Relaxed structures: I4/mmm ZrH2(101) on Fm-3m Au(111)

3 cells of ZrH2(101) on 4 of Au(111), with [1-3-1] along [10-1]; the film is strained by +2.7% and −4.3% in the plane and +1.0% along its normal. The learned potential PET-MAD placed the film on the substrate, for up to three pairs of terminations. DFT then relaxed up to 6 Å on each side of the interface, with the rest of the substrate held and the rest of the film rigid, and the same atoms of each slab alone.

The interface (20 Au, 24 H and 12 Zr atoms), relaxed in r2SCAN+rVV10:
56
Lattice="5.8147 0 0 -2.9074 5.0357 0 0 0 35.84" pbc="T T F"
Au 0.001 1.676 7.136
Au 2.909 1.676 7.136
Au -1.452 4.194 7.136
Au 1.455 4.194 7.136
Au 1.454 2.514 9.564
Au 4.361 2.514 9.564
Au 0 5.032 9.564
Au 2.908 5.032 9.564
Au 1.454 0.839 11.935
Au 4.361 0.839 11.935
Au 0 3.357 11.935
Au 2.907 3.357 11.935
Au -0.012 1.704 14.275
Au -1.414 4.191 14.269
Au 1.457 4.16 14.281
Au 2.915 1.665 14.368
Au -2.875 5.035 16.523
Au 1.401 2.361 16.81
Au -1.523 2.64 16.798
Au 0.192 5.005 16.795
H 4.864 1.61 18.901
H 1.954 3.315 18.9
H -0.976 4.986 18.899
Zr 2.923 1.628 19.294
Zr 0.005 3.31 19.286
Zr 2.915 4.974 19.302
H 0.984 1.638 20.07
H 3.894 3.308 20.074
H 0.978 4.99 20.073
H 2.95 1.68 21.437
H 0.041 3.36 21.436
H 0.043 0.005 21.458
Zr 3.92 0.006 22.168
Zr 1.014 1.686 22.165
Zr -1.894 3.363 22.168
H 1.993 0.024 22.901
H -0.914 1.702 22.901
H 1.993 3.381 22.901
H 3.991 0.117 24.293
H 1.083 1.796 24.293
H -1.824 3.474 24.293
Zr 2.061 0.133 24.993
Zr -0.846 1.811 24.993
Zr 2.061 3.49 24.993
H 0.138 0.154 25.781
H 3.045 1.833 25.781
H 0.138 3.512 25.781
H 2.137 0.256 27.144
H -0.77 1.934 27.144
H 2.137 3.613 27.144
Zr 0.208 0.267 27.836
Zr 3.115 1.945 27.836
Zr 0.208 3.624 27.836
H 4.091 0.276 28.697
H 1.184 1.954 28.697
H -1.723 3.633 28.697

The strained slab of I4/mmm ZrH2(101) alone (24 H and 12 Zr atoms), relaxed in r2SCAN+rVV10:
36
Lattice="5.8147 0 0 -2.9074 5.0357 0 0 0 24" pbc="T T F"
H 4.712 1.503 6.867
H 1.805 3.181 6.867
H -1.103 4.86 6.867
Zr 2.773 1.503 7.724
Zr -0.134 3.181 7.725
Zr 2.773 4.86 7.725
H 0.848 1.517 8.424
H 3.755 3.195 8.424
H 0.848 4.874 8.424
H 2.855 1.589 9.777
H -0.052 3.268 9.777
H 2.855 4.946 9.777
Zr 0.932 1.605 10.561
Zr 3.84 3.284 10.561
Zr 0.933 4.962 10.561
H 4.825 1.625 11.288
H 1.918 3.304 11.288
H -0.989 4.982 11.288
H 3.952 0.052 12.686
H 1.044 1.73 12.686
H -1.863 3.409 12.686
Zr 2.022 0.067 13.385
Zr -0.885 1.746 13.385
Zr 2.022 3.424 13.385
H 0.099 0.089 14.174
H 3.007 1.767 14.174
H 0.099 3.446 14.174
H 2.098 0.19 15.537
H -0.809 1.869 15.537
H 2.098 3.547 15.537
Zr 0.169 0.201 16.228
Zr 3.076 1.88 16.228
Zr 0.169 3.558 16.228
H 4.053 0.21 17.09
H 1.145 1.889 17.09
H -1.762 3.567 17.09
